Relaxed structures: P4/mmm Ba2Nb5O9(001) on I-4 Ni3P(110)

3 cells of Ba2Nb5O9(001) on 2 of Ni3P(110), with [100] along [001]; the film is strained by +3.6% and +0.0% in the plane and −1.0% along its normal. The learned potential PET-MAD placed the film on the substrate, for up to three pairs of terminations. DFT then relaxed up to 6 Å on each side of the interface, with the rest of the substrate held and the rest of the film rigid, and the same atoms of each slab alone.

The interface (6 Ba, 15 Nb, 48 Ni, 27 O and 16 P atoms), relaxed in r2SCAN+rVV10:
112
Lattice="4.317 0 0 0 12.5079 0 0 0 36" pbc="T T F"
Ni 3.353 5.364 6.508
Ni 1.195 11.618 6.508
Ni 0.021 2.955 6.552
Ni 2.179 9.209 6.552
P 1.187 4.735 6.679
P 3.345 10.989 6.679
Ni 3.261 0.662 6.788
Ni 1.103 6.916 6.788
P 1.118 1.201 7.102
P 3.276 7.455 7.102
Ni 2.256 3.033 7.582
Ni 0.097 9.287 7.582
Ni 4.301 4.324 8.635
Ni 2.167 5.586 8.576
Ni 2.142 10.578 8.635
Ni 0.008 11.839 8.576
Ni 4.306 1.933 8.939
Ni 2.148 8.187 8.939
Ni 2.145 0.707 9.067
Ni 4.303 6.961 9.067
Ni 2.201 3.341 9.968
Ni 0.042 9.594 9.968
P 0.994 5.221 10.299
P 3.153 11.475 10.299
P 1.157 1.642 10.83
P 3.316 7.896 10.83
Ni 3.159 5.622 10.877
Ni 1 11.876 10.877
Ni 4.296 3.453 11.196
Ni 2.137 9.707 11.196
Ni 3.338 1.045 11.254
Ni 1.18 7.299 11.254
Ni 2.151 2.834 12.571
Ni 1.189 5.218 12.567
Ni 4.309 9.091 12.567
Ni 3.33 11.476 12.576
Ni 0.995 0.673 12.933
Ni 3.155 6.925 12.936
P 3.332 4.64 12.981
P 1.158 10.903 12.989
P 3.177 1.081 13.504
P 1.013 7.335 13.502
Ni 2.203 9.21 13.846
Ni 0.047 2.956 13.882
Ni 0.041 5.607 14.731
Ni 2.177 11.872 14.751
Ni 2.173 4.371 14.869
Ni 4.311 10.624 14.876
Ni 2.077 1.997 15.115
Ni 4.233 8.258 15.133
Ni 4.311 0.68 15.316
Ni 2.158 6.97 15.303
Ni 2.256 9.732 16.209
Ni 0.155 3.492 16.294
P 3.206 5.353 16.592
P 1.024 11.591 16.633
P 3.269 1.749 16.897
P 1.102 8.012 16.921
Ni 0.998 5.78 17.224
Ni 3.127 12.083 17.276
Ni 1.084 1.252 17.444
Ni 2.274 3.576 17.386
Ni 3.213 7.427 17.44
Ni 0.033 9.827 17.375
Nb 0.597 3.531 19.314
Nb 0.786 11.793 19.324
O 0.787 1.411 19.443
O 2.897 3.539 19.413
O 0.762 5.579 19.44
Nb 0.805 7.662 19.439
O 2.951 11.824 19.416
O 2.973 7.64 19.47
O 0.737 9.751 19.467
Nb 0.759 1.425 21.475
O 2.916 1.414 21.473
Nb 2.908 3.495 21.481
Nb 0.765 5.554 21.5
O 2.919 5.577 21.513
Nb 2.931 7.663 21.504
Nb 0.771 9.765 21.513
O 2.93 9.754 21.514
Nb 2.934 11.84 21.461
Nb 0.765 11.841 23.45
Nb 0.754 3.491 23.451
Nb 0.767 7.667 23.458
O 0.761 1.412 23.598
O 2.914 3.491 23.597
O 0.758 5.578 23.612
O 2.922 7.662 23.618
O 0.766 9.756 23.626
O 2.922 11.848 23.591
Ba 2.923 1.414 25.445
Ba 2.923 5.584 25.445
Ba 2.923 9.753 25.445
O 0.758 3.496 25.597
O 0.758 7.665 25.597
O 0.758 11.834 25.597
O 0.767 1.41 27.567
Nb 0.765 3.497 27.562
O 2.919 3.497 27.577
O 0.767 5.58 27.567
Nb 0.765 7.666 27.562
O 2.919 7.667 27.577
O 0.767 9.749 27.567
Nb 0.765 11.835 27.562
O 2.919 11.836 27.577
Ba 2.932 1.413 29.339
Ba 2.932 5.583 29.339
Ba 2.932 9.752 29.339
O 0.751 3.492 29.513
O 0.751 7.661 29.513
O 0.751 11.831 29.513

The strained slab of P4/mmm Ba2Nb5O9(001) alone (6 Ba, 15 Nb and 27 O atoms), relaxed in r2SCAN+rVV10:
48
Lattice="4.317 0 0 0 12.5079 0 0 0 24" pbc="T T F"
O 0.748 1.432 6.97
O 2.905 3.517 6.989
O 0.748 5.601 6.97
O 2.905 7.685 6.989
O 0.748 9.771 6.97
O 2.906 11.855 6.989
Nb 0.754 3.516 7.086
Nb 0.753 7.686 7.087
Nb 0.751 11.855 7.086
Nb 0.749 1.436 9.016
Nb 2.908 3.516 9.011
Nb 0.748 5.603 9.016
Nb 2.907 7.686 9.011
Nb 0.749 9.775 9.016
Nb 2.903 11.855 9.011
O 2.906 1.432 9.077
O 2.906 5.601 9.077
O 2.906 9.771 9.077
Nb 0.747 3.516 11.013
Nb 0.747 7.686 11.012
Nb 0.748 11.855 11.013
O 0.748 1.432 11.151
O 2.906 3.517 11.153
O 0.748 5.601 11.151
O 2.906 7.687 11.153
O 0.748 9.771 11.151
O 2.906 11.856 11.153
Ba 2.909 1.433 12.984
Ba 2.909 5.602 12.984
Ba 2.909 9.771 12.984
O 0.745 3.514 13.137
O 0.745 7.684 13.137
O 0.745 11.853 13.137
O 0.753 1.429 15.107
Nb 0.751 3.515 15.101
O 2.905 3.516 15.116
O 0.753 5.598 15.107
Nb 0.751 7.684 15.101
O 2.905 7.685 15.116
O 0.753 9.768 15.107
Nb 0.751 11.854 15.101
O 2.905 11.854 15.116
Ba 2.918 1.432 16.878
Ba 2.918 5.601 16.878
Ba 2.918 9.771 16.878
O 0.737 3.511 17.053
O 0.737 7.68 17.053
O 0.737 11.849 17.053

The interface (6 Ba, 15 Nb, 48 Ni, 27 O and 16 P atoms), relaxed in r2SCAN+rVV10:
112
Lattice="4.317 0 0 0 12.5079 0 0 0 38.4" pbc="T T F"
Ni 0.021 2.955 7.342
Ni 3.353 5.364 7.298
Ni 2.179 9.209 7.342
Ni 1.195 11.618 7.298
P 1.187 4.735 7.47
P 3.345 10.989 7.47
Ni 3.261 0.662 7.579
Ni 1.103 6.916 7.579
P 1.118 1.201 7.892
P 3.276 7.455 7.892
Ni 2.256 3.033 8.373
Ni 0.097 9.287 8.373
Ni 4.301 4.324 9.425
Ni 2.167 5.586 9.366
Ni 2.142 10.578 9.425
Ni 0.008 11.839 9.366
Ni 4.306 1.933 9.729
Ni 2.148 8.187 9.729
Ni 2.145 0.707 9.857
Ni 4.303 6.961 9.857
Ni 2.201 3.341 10.758
Ni 0.042 9.594 10.758
P 0.994 5.221 11.089
P 3.153 11.475 11.089
P 1.157 1.642 11.62
P 3.316 7.896 11.62
Ni 3.159 5.622 11.667
Ni 1 11.876 11.667
Ni 3.338 1.045 12.044
Ni 4.296 3.453 11.986
Ni 1.18 7.299 12.044
Ni 2.137 9.707 11.986
Ni 4.307 9.099 13.346
Ni 2.155 2.839 13.364
Ni 1.171 5.229 13.386
Ni 3.337 11.48 13.367
Ni 1.014 0.67 13.714
Ni 3.181 6.915 13.716
P 3.314 4.642 13.797
P 1.16 10.9 13.78
P 3.181 1.083 14.299
P 1.015 7.351 14.27
Ni 0.06 2.955 14.648
Ni 2.215 9.211 14.629
Ni 2.146 11.848 15.536
Ni 4.287 5.579 15.575
Ni 2.134 4.331 15.677
Ni 4.299 10.609 15.659
Ni 4.277 8.21 15.92
Ni 0.019 0.705 16.049
Ni 2.126 1.927 15.971
Ni 2.126 6.909 16.004
Ni 0.086 3.262 17.048
Ni 2.263 9.542 17.022
P 3.267 5.076 17.535
P 1.103 11.356 17.502
Ni 3.245 11.887 17.815
P 3.308 1.546 17.91
Ni 1.104 5.639 17.885
P 1.188 7.824 17.863
Ni 2.151 3.326 18.045
Ni 3.354 7.184 18.02
Ni 0.015 9.589 18.034
Ni 1.146 0.919 18.196
Ba 4.072 3.462 20.687
Ba 3.664 11.729 20.905
Ba 3.686 7.616 20.969
O 1.326 1.218 21.073
O 1.362 5.582 21.094
O 1.66 9.661 21.109
Nb 1.626 1.344 22.916
O 1.546 3.409 22.927
Nb 1.638 5.5 22.936
O 3.585 1.334 22.955
O 3.604 5.499 22.973
O 1.554 7.587 23.022
Nb 1.457 9.683 22.959
O 3.785 9.677 22.988
O 1.549 11.745 23.013
O 1.452 1.339 24.917
O 1.46 5.477 24.931
Ba 3.718 3.411 24.974
Ba 3.69 7.583 25.002
O 1.592 9.666 24.957
Ba 3.684 11.764 24.994
O 3.674 1.326 26.901
O 1.515 3.411 26.892
O 3.674 5.495 26.901
O 1.515 7.581 26.892
O 3.674 9.665 26.901
O 1.515 11.75 26.892
Nb 1.519 1.327 27.027
Nb 1.519 5.497 27.027
Nb 1.519 9.666 27.027
Nb 1.518 3.407 29.044
O 3.676 3.411 28.957
Nb 1.518 7.577 29.044
O 3.676 7.581 28.957
Nb 1.518 11.746 29.044
O 3.676 11.75 28.957
Nb 3.672 1.326 29.056
Nb 3.672 5.495 29.056
Nb 3.672 9.665 29.056
Nb 1.527 1.335 30.968
Nb 1.527 5.504 30.968
Nb 1.527 9.673 30.968
O 3.67 1.33 31.08
O 1.511 3.414 31.099
O 3.67 5.5 31.08
O 1.511 7.583 31.099
O 3.67 9.669 31.08
O 1.511 11.753 31.099

The strained slab of P4/mmm Ba2Nb5O9(001) alone (6 Ba, 15 Nb and 27 O atoms), relaxed in r2SCAN+rVV10:
48
Lattice="4.317 0 0 0 12.5079 0 0 0 24" pbc="T T F"
O 1.53 1.32 6.964
O 1.53 5.489 6.964
O 1.53 9.658 6.964
Ba 3.692 3.404 7.117
Ba 3.692 7.574 7.117
Ba 3.692 11.743 7.117
Nb 1.532 1.32 8.897
O 3.69 1.32 8.885
O 1.532 3.405 8.888
Nb 1.532 5.489 8.897
O 3.69 5.489 8.885
O 1.532 7.574 8.888
Nb 1.532 9.658 8.897
O 3.69 9.658 8.885
O 1.532 11.743 8.888
O 1.532 1.321 10.861
O 1.532 5.49 10.861
O 1.532 9.66 10.861
Ba 3.69 3.404 11.032
Ba 3.69 7.574 11.032
Ba 3.69 11.743 11.032
O 3.688 1.32 12.86
O 1.53 3.405 12.85
O 3.688 5.489 12.86
O 1.53 7.574 12.85
O 3.688 9.658 12.86
O 1.53 11.744 12.85
Nb 1.533 1.321 12.986
Nb 1.533 5.49 12.986
Nb 1.533 9.659 12.986
O 3.691 3.405 14.915
O 3.691 7.574 14.915
O 3.691 11.743 14.915
Nb 3.686 1.32 15.014
Nb 1.532 3.401 15.002
Nb 3.686 5.489 15.014
Nb 1.532 7.57 15.002
Nb 3.686 9.658 15.014
Nb 1.532 11.739 15.002
Nb 1.541 1.328 16.926
Nb 1.541 5.498 16.926
Nb 1.541 9.667 16.926
O 3.684 1.324 17.038
O 3.684 5.493 17.038
O 3.684 9.662 17.038
O 1.525 3.408 17.057
O 1.525 7.577 17.057
O 1.525 11.746 17.057
